Relaxed structures from a DFT study of AlH2(CH3CH(CH3)O) adsorbed on Al-terminated Al3Ti(110)

They can include metastable forms and reference structures, such as a clean host or a free molecule. Learned potentials proposed many of the starting structures, and made any amorphous part.

A slab (Al67C3H9OTi18), relaxed in rev-vdW-DF2 with the first 48 atoms held:
98
Lattice="10.842 0 0 -2.7105 12.9145 0 0 0 25" pbc="T T F"
Al 1.355 2.152 6
Al 4.066 2.152 6
Al 6.776 2.152 6
Al 9.487 2.152 6
Al -1.355 6.457 6
Al 1.355 6.457 6
Al 4.066 6.457 6
Al 6.776 6.457 6
Al -1.355 10.762 6
Al 1.355 10.762 6
Al 4.066 10.762 6
Al 6.776 10.762 6
Al 0 0 7.355
Ti 2.711 0 7.355
Al 5.421 0 7.355
Ti 8.132 0 7.355
Ti 0 4.305 7.355
Al 2.71 4.305 7.355
Ti 5.421 4.305 7.355
Al 8.132 4.305 7.355
Al 0 8.61 7.355
Ti 2.711 8.61 7.355
Al 5.421 8.61 7.355
Ti 8.131 8.61 7.355
Al 1.355 2.152 8.71
Al 4.066 2.152 8.71
Al 6.776 2.152 8.71
Al 9.487 2.152 8.71
Al -1.355 6.457 8.71
Al 1.355 6.457 8.71
Al 4.066 6.457 8.71
Al 6.776 6.457 8.71
Al -1.355 10.762 8.71
Al 1.355 10.762 8.71
Al 4.066 10.762 8.71
Al 6.776 10.762 8.71
Ti 0 0 10.066
Al 2.711 0 10.066
Ti 5.421 0 10.066
Al 8.132 0 10.066
Al 0 4.305 10.066
Ti 2.71 4.305 10.066
Al 5.421 4.305 10.066
Ti 8.132 4.305 10.066
Ti 0 8.61 10.066
Al 2.711 8.61 10.066
Ti 5.421 8.61 10.066
Al 8.131 8.61 10.066
Al 1.366 2.14 11.437
Al 4.074 2.154 11.384
Al 6.784 2.159 11.405
Al 9.492 2.153 11.385
Al 1.35 6.458 11.413
Al 4.06 6.453 11.41
Al 6.773 6.46 11.413
Al 9.485 6.46 11.414
Al -1.35 10.768 11.44
Al 1.358 10.758 11.374
Al 4.069 10.757 11.407
Al 6.78 10.762 11.376
Ti 0.042 12.911 12.742
Ti 8.143 0.001 12.768
Ti -0.004 4.29 12.797
Ti 5.423 4.304 12.782
Ti 2.708 8.61 12.783
Ti 8.123 8.632 12.797
Al 0.019 0 12.915
Al 5.46 0.01 12.908
Al 2.707 4.272 13.022
Al 8.13 4.319 12.965
Al 5.41 8.593 12.959
Al -0.007 8.655 13.013
Al 4.109 2.141 14.006
Al 9.462 2.154 14.026
Al 6.741 10.75 14
Al 1.39 10.805 13.985
Al 6.782 2.148 14.06
Al -1.352 6.462 14.067
Al 1.35 6.453 14.064
Al 4.06 6.458 14.063
Al 6.779 6.463 14.07
Al 4.066 10.768 14.059
Al 1.332 2.11 14.206
Al -1.393 10.787 14.221
Al 2.568 0.093 15.517
H 1.389 1.464 15.828
O -1.172 11.507 15.947
H 8.674 9.087 16.701
H 3.547 0.334 16.768
H 7.096 11.127 16.866
H -0.464 9.264 17.209
C -1.615 11.103 17.283
C -1.494 9.594 17.411
H 7.764 12.705 17.366
C 7.821 11.62 17.535
H -0.911 11.592 17.979
H -1.767 9.277 18.428
H 7.52 11.412 18.573

A slab (Al67C3H9OTi18), relaxed in rev-vdW-DF2 with the first 48 atoms held:
98
Lattice="10.842 0 0 -2.7105 12.9145 0 0 0 25" pbc="T T F"
Al 1.355 2.152 6
Al 4.066 2.152 6
Al 6.776 2.152 6
Al 9.487 2.152 6
Al -1.355 6.457 6
Al 1.355 6.457 6
Al 4.066 6.457 6
Al 6.776 6.457 6
Al -1.355 10.762 6
Al 1.355 10.762 6
Al 4.066 10.762 6
Al 6.776 10.762 6
Al 0 0 7.355
Ti 2.711 0 7.355
Al 5.421 0 7.355
Ti 8.132 0 7.355
Ti 0 4.305 7.355
Al 2.71 4.305 7.355
Ti 5.421 4.305 7.355
Al 8.132 4.305 7.355
Al 0 8.61 7.355
Ti 2.711 8.61 7.355
Al 5.421 8.61 7.355
Ti 8.131 8.61 7.355
Al 1.355 2.152 8.71
Al 4.066 2.152 8.71
Al 6.776 2.152 8.71
Al 9.487 2.152 8.71
Al -1.355 6.457 8.71
Al 1.355 6.457 8.71
Al 4.066 6.457 8.71
Al 6.776 6.457 8.71
Al -1.355 10.762 8.71
Al 1.355 10.762 8.71
Al 4.066 10.762 8.71
Al 6.776 10.762 8.71
Ti 0 0 10.066
Al 2.711 0 10.066
Ti 5.421 0 10.066
Al 8.132 0 10.066
Al 0 4.305 10.066
Ti 2.71 4.305 10.066
Al 5.421 4.305 10.066
Ti 8.132 4.305 10.066
Ti 0 8.61 10.066
Al 2.711 8.61 10.066
Ti 5.421 8.61 10.066
Al 8.131 8.61 10.066
Al 1.361 2.146 11.432
Al 4.069 2.155 11.378
Al 6.78 2.158 11.408
Al 9.49 2.154 11.381
Al 1.352 6.455 11.415
Al 4.061 6.453 11.409
Al 6.774 6.46 11.412
Al 9.484 6.46 11.414
Al -1.345 10.773 11.437
Al 1.364 10.76 11.383
Al 4.074 10.756 11.404
Al 6.782 10.762 11.386
Ti 2.752 0.005 12.743
Ti -0.007 4.284 12.798
Ti 5.419 4.303 12.783
Ti 2.713 8.605 12.783
Ti 8.128 8.631 12.797
Ti 5.433 12.913 12.771
Al -2.692 12.909 12.907
Al 2.749 12.908 12.91
Al 2.706 4.26 13.005
Al 8.123 4.321 12.96
Al -0.001 8.64 13.027
Al 5.419 8.596 12.963
Al 4.104 2.108 13.99
Al 9.448 2.168 14.013
Al 1.396 10.778 14.006
Al 6.752 10.761 14.027
Al 6.776 2.149 14.064
Al 1.349 6.443 14.067
Al -1.352 6.458 14.068
Al 4.06 6.453 14.062
Al 6.78 6.463 14.068
Al 4.07 10.767 14.057
Al 1.321 2.127 14.185
Al -1.375 10.805 14.207
Al -0.174 12.837 15.529
H -1.328 11.451 15.827
O 1.469 1.417 15.911
H 0.065 2.593 16.84
H 0.828 12.588 16.758
C 0.908 1.947 17.153
H 2.314 3.596 17.183
H 10.478 0.216 17.441
C 1.965 2.79 17.846
C 0.381 0.803 17.999
H 2.828 2.167 18.127
H 1.2 0.134 18.306
H 1.553 3.247 18.758
H -0.098 1.197 18.907

A slab (Al67C3H9OTi18), relaxed in rev-vdW-DF2 with the first 48 atoms held:
98
Lattice="10.842 0 0 -2.7105 12.9145 0 0 0 25" pbc="T T F"
Al 1.355 2.152 6
Al 4.066 2.152 6
Al 6.776 2.152 6
Al 9.487 2.152 6
Al -1.355 6.457 6
Al 1.355 6.457 6
Al 4.066 6.457 6
Al 6.776 6.457 6
Al -1.355 10.762 6
Al 1.355 10.762 6
Al 4.066 10.762 6
Al 6.776 10.762 6
Al 0 0 7.355
Ti 2.711 0 7.355
Al 5.421 0 7.355
Ti 8.132 0 7.355
Ti 0 4.305 7.355
Al 2.71 4.305 7.355
Ti 5.421 4.305 7.355
Al 8.132 4.305 7.355
Al 0 8.61 7.355
Ti 2.711 8.61 7.355
Al 5.421 8.61 7.355
Ti 8.131 8.61 7.355
Al 1.355 2.152 8.71
Al 4.066 2.152 8.71
Al 6.776 2.152 8.71
Al 9.487 2.152 8.71
Al -1.355 6.457 8.71
Al 1.355 6.457 8.71
Al 4.066 6.457 8.71
Al 6.776 6.457 8.71
Al -1.355 10.762 8.71
Al 1.355 10.762 8.71
Al 4.066 10.762 8.71
Al 6.776 10.762 8.71
Ti 0 0 10.066
Al 2.711 0 10.066
Ti 5.421 0 10.066
Al 8.132 0 10.066
Al 0 4.305 10.066
Ti 2.71 4.305 10.066
Al 5.421 4.305 10.066
Ti 8.132 4.305 10.066
Ti 0 8.61 10.066
Al 2.711 8.61 10.066
Ti 5.421 8.61 10.066
Al 8.131 8.61 10.066
Al 1.358 2.153 11.397
Al 4.065 2.154 11.396
Al 6.775 2.154 11.409
Al 9.489 2.153 11.407
Al -1.357 6.46 11.41
Al 1.353 6.458 11.411
Al 4.062 6.452 11.408
Al 6.777 6.453 11.411
Al -1.356 10.768 11.425
Al 1.356 10.773 11.408
Al 4.071 10.758 11.377
Al 6.777 10.759 11.371
Ti -0.003 4.304 12.791
Ti 5.42 4.298 12.791
Ti 2.715 8.612 12.773
Ti 8.119 8.619 12.779
Ti 0.003 12.909 12.779
Ti 5.422 12.912 12.767
Al 5.415 8.577 12.945
Al 2.725 12.891 12.924
Al 8.124 12.888 12.926
Al 2.706 4.296 12.985
Al 8.13 4.306 12.973
Al -0.011 8.674 13.017
Al 1.345 2.118 14.031
Al 4.077 2.132 14.028
Al 6.733 10.743 13.992
Al 4.101 10.751 14.011
Al 6.778 2.143 14.062
Al 9.485 2.144 14.062
Al -1.358 6.469 14.057
Al 1.351 6.47 14.061
Al 4.055 6.462 14.064
Al 6.777 6.461 14.067
Al 1.433 10.745 14.131
Al -1.445 10.759 14.193
Al 0.166 12.573 15.567
H 1.39 11.223 15.784
O -1.224 11.381 15.948
H -1.635 8.754 16.596
H 3.192 0.476 16.909
H 7.236 10.358 16.881
H 0.008 9.279 17.073
C -1.062 9.364 17.314
C -1.52 10.812 17.264
H 7.535 12.031 17.441
C 7.841 10.982 17.559
H -0.931 11.414 17.978
H -1.224 8.949 18.321
H 7.621 10.667 18.59

A slab (Al67C3H9OTi18), relaxed in rev-vdW-DF2 with the first 48 atoms held:
98
Lattice="10.842 0 0 -2.7105 12.9145 0 0 0 25" pbc="T T F"
Al 1.355 2.152 6
Al 4.066 2.152 6
Al 6.776 2.152 6
Al 9.487 2.152 6
Al -1.355 6.457 6
Al 1.355 6.457 6
Al 4.066 6.457 6
Al 6.776 6.457 6
Al -1.355 10.762 6
Al 1.355 10.762 6
Al 4.066 10.762 6
Al 6.776 10.762 6
Al 0 0 7.355
Ti 2.711 0 7.355
Al 5.421 0 7.355
Ti 8.132 0 7.355
Ti 0 4.305 7.355
Al 2.71 4.305 7.355
Ti 5.421 4.305 7.355
Al 8.132 4.305 7.355
Al 0 8.61 7.355
Ti 2.711 8.61 7.355
Al 5.421 8.61 7.355
Ti 8.131 8.61 7.355
Al 1.355 2.152 8.71
Al 4.066 2.152 8.71
Al 6.776 2.152 8.71
Al 9.487 2.152 8.71
Al -1.355 6.457 8.71
Al 1.355 6.457 8.71
Al 4.066 6.457 8.71
Al 6.776 6.457 8.71
Al -1.355 10.762 8.71
Al 1.355 10.762 8.71
Al 4.066 10.762 8.71
Al 6.776 10.762 8.71
Ti 0 0 10.066
Al 2.711 0 10.066
Ti 5.421 0 10.066
Al 8.132 0 10.066
Al 0 4.305 10.066
Ti 2.71 4.305 10.066
Al 5.421 4.305 10.066
Ti 8.132 4.305 10.066
Ti 0 8.61 10.066
Al 2.711 8.61 10.066
Ti 5.421 8.61 10.066
Al 8.131 8.61 10.066
Al 4.062 2.15 11.415
Al 6.772 2.148 11.409
Al 1.352 2.155 11.414
Al 9.484 2.156 11.412
Al -1.35 6.457 11.386
Al 1.366 6.468 11.436
Al 4.074 6.455 11.383
Al 6.784 6.451 11.404
Al -1.353 10.763 11.381
Al 1.36 10.755 11.432
Al 4.069 10.765 11.378
Al 6.78 10.768 11.408
Ti 2.751 8.614 12.743
Ti -0.004 4.325 12.797
Ti 5.423 4.3 12.783
Ti 8.143 8.608 12.771
Ti -0.007 12.893 12.798
Ti 5.418 12.913 12.784
Al 0.017 8.604 12.907
Al 5.459 8.604 12.91
Al 10.833 0.017 12.96
Al 2.709 4.335 13.027
Al 8.129 4.291 12.963
Al 2.705 12.869 13.005
Al 4.106 6.473 14.006
Al 9.462 6.456 14.027
Al 4.103 10.717 13.991
Al -1.395 10.777 14.012
Al 4.059 2.138 14.067
Al 6.77 2.148 14.062
Al 1.359 2.154 14.068
Al 9.49 2.158 14.068
Al 6.78 6.462 14.057
Al 6.775 10.758 14.064
Al 1.335 6.499 14.206
Al 1.319 10.736 14.186
Al 2.534 8.53 15.529
H 1.383 7.142 15.827
O 1.461 10.021 15.911
H 3.534 8.281 16.76
H 0.037 11.181 16.831
C 0.881 10.539 17.149
H 2.274 12.199 17.206
H -0.382 8.797 17.415
C 1.923 11.386 17.86
C 0.353 9.386 17.983
H 2.788 10.769 18.148
H 1.173 8.721 18.295
H 1.496 11.835 18.769
H -0.138 9.772 18.888

A slab (Al67C3H9OTi18), relaxed in rev-vdW-DF2 with the first 48 atoms held:
98
Lattice="10.842 0 0 -2.7105 12.9145 0 0 0 25" pbc="T T F"
Al 1.355 2.152 6
Al 4.066 2.152 6
Al 6.776 2.152 6
Al 9.487 2.152 6
Al -1.355 6.457 6
Al 1.355 6.457 6
Al 4.066 6.457 6
Al 6.776 6.457 6
Al -1.355 10.762 6
Al 1.355 10.762 6
Al 4.066 10.762 6
Al 6.776 10.762 6
Al 0 0 7.355
Ti 2.711 0 7.355
Al 5.421 0 7.355
Ti 8.132 0 7.355
Ti 0 4.305 7.355
Al 2.71 4.305 7.355
Ti 5.421 4.305 7.355
Al 8.132 4.305 7.355
Al 0 8.61 7.355
Ti 2.711 8.61 7.355
Al 5.421 8.61 7.355
Ti 8.131 8.61 7.355
Al 1.355 2.152 8.71
Al 4.066 2.152 8.71
Al 6.776 2.152 8.71
Al 9.487 2.152 8.71
Al -1.355 6.457 8.71
Al 1.355 6.457 8.71
Al 4.066 6.457 8.71
Al 6.776 6.457 8.71
Al -1.355 10.762 8.71
Al 1.355 10.762 8.71
Al 4.066 10.762 8.71
Al 6.776 10.762 8.71
Ti 0 0 10.066
Al 2.711 0 10.066
Ti 5.421 0 10.066
Al 8.132 0 10.066
Al 0 4.305 10.066
Ti 2.71 4.305 10.066
Al 5.421 4.305 10.066
Ti 8.132 4.305 10.066
Ti 0 8.61 10.066
Al 2.711 8.61 10.066
Ti 5.421 8.61 10.066
Al 8.131 8.61 10.066
Al 6.778 2.149 11.414
Al 9.49 2.15 11.413
Al 1.361 2.157 11.41
Al 4.071 2.152 11.412
Al 1.347 6.456 11.384
Al 4.055 6.469 11.437
Al 6.771 6.456 11.385
Al 9.479 6.451 11.405
Al -1.359 10.768 11.407
Al 1.352 10.766 11.374
Al 4.06 10.757 11.441
Al 6.772 10.762 11.376
Ti 2.668 8.614 12.742
Ti 2.713 -0.001 12.783
Ti -0.002 4.305 12.782
Ti 5.425 4.32 12.796
Ti 8.12 8.609 12.768
Ti 5.43 12.892 12.797
Al -0.039 8.6 12.908
Al 5.402 8.609 12.914
Al 0.011 0.017 12.959
Al 2.714 4.338 13.022
Al 8.133 4.291 12.965
Al 2.718 12.868 13.013
Al 1.311 6.468 14.005
Al 6.801 6.456 14.026
Al 1.321 10.719 13.985
Al 6.812 10.774 14
Al 6.773 2.147 14.067
Al 9.484 2.147 14.069
Al 1.361 2.152 14.063
Al 4.071 2.157 14.063
Al 9.48 6.462 14.06
Al -1.355 10.756 14.059
Al 4.089 6.5 14.206
Al 4.105 10.735 14.223
Al 2.85 8.514 15.517
H 4.028 7.143 15.828
O 3.884 10.013 15.948
H 5.046 12.365 16.698
H 1.872 8.274 16.769
H 6.478 10.214 16.853
H 3.333 12.305 17.2
C 4.355 10.392 17.281
H 5.705 8.693 17.378
C 4.337 11.906 17.406
C 5.724 9.781 17.532
H 3.622 9.953 17.98
H 4.628 12.204 18.423
H 6.044 9.981 18.565
